Relaxed structures: Ti4Co

Films of Ti4Co with (100) faces were cut to different thicknesses. Each has the bulk's composition, and bare surfaces. Indices refer to the conventional cell of the ordered crystal (I4/m). On the cubic axes of the simpler crystal in which Ti and Co aren't told apart, (100) is of the type {210}. The in-plane lattice was held at the bulk's, and all atoms relaxed.

The (100) surface of Ti4Co (I4/m), 3.5 Å film, relaxed in r2SCAN:
5
Lattice="3.0513 0 0 0 7.0811 0 0 0 16.0793" pbc="T T F"
Ti 0 1.966 6.999
Ti 1.526 5.997 7.149
Co 1.526 3.541 8.04
Ti 1.526 1.084 8.93
Ti 0 5.115 9.08

The (100) surface of Ti4Co (I4/m), 3.5 Å film, relaxed in PBEsol:
5
Lattice="3.0225 0 0 0 7.0073 0 0 0 16.0793" pbc="T T F"
Ti 0 1.891 7.015
Ti 1.511 5.952 7.135
Co 1.511 3.504 8.04
Ti 1.511 1.055 8.945
Ti 0 5.116 9.064

The (100) surface of Ti4Co (I4/m), 7.0 Å film, relaxed in r2SCAN:
10
Lattice="3.0513 0 0 0 7.0811 0 0 0 19.584" pbc="T T F"
Ti 1.526 6.787 6.72
Ti 0 2.092 7.336
Co 1.526 3.533 8.503
Ti 0 5.402 8.503
Ti 1.526 0.71 9.278
Ti 0 2.831 10.306
Co 0 0.007 11.081
Ti 1.526 5.22 11.081
Ti 1.526 1.448 12.248
Ti 0 3.835 12.864

The (100) surface of Ti4Co (I4/m), 7.0 Å film, relaxed in PBEsol:
10
Lattice="3.0225 0 0 0 7.0073 0 0 0 19.584" pbc="T T F"
Ti 1.511 6.699 6.752
Ti 0 2.04 7.358
Co 1.511 3.493 8.515
Ti 0 5.358 8.528
Ti 1.511 0.707 9.282
Ti 0 2.797 10.302
Co 0 0.01 11.069
Ti 1.511 5.153 11.056
Ti 1.511 1.463 12.226
Ti 0 3.812 12.832

The (100) surface of Ti4Co (I4/m), 10.5 Å film, relaxed in r2SCAN:
15
Lattice="3.0513 0 0 0 7.0811 0 0 0 23.0886" pbc="T T F"
Ti 1.526 6.761 6.727
Ti 0 1.995 7.359
Co 1.526 3.57 8.384
Ti 0 5.476 8.499
Ti 1.526 0.747 9.353
Ti 0 2.958 10.152
Ti 1.526 5.325 10.914
Co 0 0 11.544
Ti 1.526 1.756 12.174
Ti 0 4.124 12.936
Ti 1.526 6.334 13.736
Ti 0 1.605 14.589
Co 1.526 3.511 14.704
Ti 0 5.086 15.73
Ti 1.526 0.32 16.362

The (100) surface of Ti4Co (I4/m), 10.5 Å film, relaxed in PBEsol:
15
Lattice="3.0225 0 0 0 7.0073 0 0 0 23.0886" pbc="T T F"
Ti 1.511 6.64 6.77
Ti 0 1.899 7.401
Co 1.511 3.51 8.39
Ti 0 5.443 8.566
Ti 1.511 0.713 9.395
Ti 0 2.909 10.145
Ti 1.511 5.224 10.911
Co 0 0 11.544
Ti 1.511 1.783 12.177
Ti 0 4.098 12.944
Ti 1.511 6.294 13.694
Ti 0 1.564 14.523
Co 1.511 3.497 14.699
Ti 0 5.108 15.688
Ti 1.511 0.367 16.319

The (100) surface of Ti4Co (I4/m), 14.0 Å film, relaxed in r2SCAN:
20
Lattice="3.0513 0 0 0 7.0811 0 0 0 26.5933" pbc="T T F"
Ti 1.526 6.748 6.728
Ti 0 1.98 7.332
Co 1.526 3.588 8.342
Ti 0 5.49 8.523
Ti 1.526 0.764 9.339
Ti 0 2.981 10.098
Ti 1.526 5.288 10.939
Co 0 0.054 11.506
Ti 1.526 1.892 12.153
Ti 0 4.167 13.021
Ti 1.526 6.455 13.572
Ti 0 1.648 14.44
Co 1.526 3.487 15.087
Ti 0 5.334 15.655
Ti 1.526 0.56 16.496
Ti 0 2.776 17.254
Ti 1.526 5.132 18.07
Co 0 7.034 18.251
Ti 1.526 1.56 19.261
Ti 0 3.873 19.865

The (100) surface of Ti4Co (I4/m), 14.0 Å film, relaxed in PBEsol:
20
Lattice="3.0225 0 0 0 7.0073 0 0 0 26.5933" pbc="T T F"
Ti 1.511 6.612 6.787
Ti 0 1.878 7.386
Co 1.511 3.521 8.352
Ti 0 5.451 8.607
Ti 1.511 0.723 9.401
Ti 0 2.923 10.106
Ti 1.511 5.177 10.948
Co 0 0.043 11.522
Ti 1.511 1.917 12.171
Ti 0 4.119 13.052
Ti 1.511 6.392 13.541
Ti 0 1.587 14.422
Co 1.511 3.461 15.071
Ti 0 5.334 15.645
Ti 1.511 0.581 16.487
Ti 0 2.781 17.193
Ti 1.511 5.06 17.986
Co 0 6.99 18.241
Ti 1.511 1.625 19.207
Ti 0 3.898 19.806
